Relaxed crystal structures

Li4GeO4 (Cmcm), relaxed in r2SCAN:
{"group": "Cmcm", "cell": {"a": 7.754, "b": 7.307, "c": 6.038}, "sites": [["Li", "8e", 0.1612, 0, 0], ["Li", "8g", 0.1474, 0.2721, 0.25], ["Ge", "4c", 0, 0.6601, 0.25], ["O", "8f", 0, 0.2042, 0.5067], ["O", "8g", 0.1951, 0.5366, 0.25]]}

Na2TiGeO5 (P4/nmm), relaxed in r2SCAN:
{"group": "P4/nmm", "origin": 2, "cell": {"a": 6.643, "c": 5.139}, "sites": [["Na", "4d", 0, 0, 0], ["Ti", "2c", 0.25, 0.25, 0.4272], ["Ge", "2b", 0.75, 0.25, 0.5], ["O", "2c", 0.25, 0.25, 0.7591], ["O", "8i", 0.25, 0.534, 0.3047]]}

Na4GeO4 (P-1), relaxed in r2SCAN:
{"group": "P-1", "cell": {"a": 5.664, "b": 5.673, "c": 8.563, "alpha": 81.3, "beta": 71.41, "gamma": 68.08}, "sites": [["Na", "2i", 0.0197, 0.2661, 0.4353], ["Na", "2i", 0.1065, 0.7288, 0.1792], ["Na", "2i", 0.2593, 0.2432, 0.013], ["Na", "2i", 0.4483, 0.2399, 0.6038], ["Ge", "2i", 0.343, 0.721, 0.755], ["O", "2i", 0.1401, 0.5305, 0.8047], ["O", "2i", 0.2042, 0.9741, 0.6239], ["O", "2i", 0.3373, 0.4702, 0.3613], ["O", "2i", 0.3518, 0.846, 0.9273]]}

Li2TiGeO5 (P4/nmm), relaxed in r2SCAN:
{"group": "P4/nmm", "origin": 2, "cell": {"a": 6.603, "c": 4.432}, "sites": [["Li", "4d", 0, 0, 0], ["Ti", "2c", 0.25, 0.25, 0.3914], ["Ge", "2b", 0.75, 0.25, 0.5], ["O", "2c", 0.25, 0.25, 0.7756], ["O", "8i", 0.25, 0.5367, 0.2662]]}
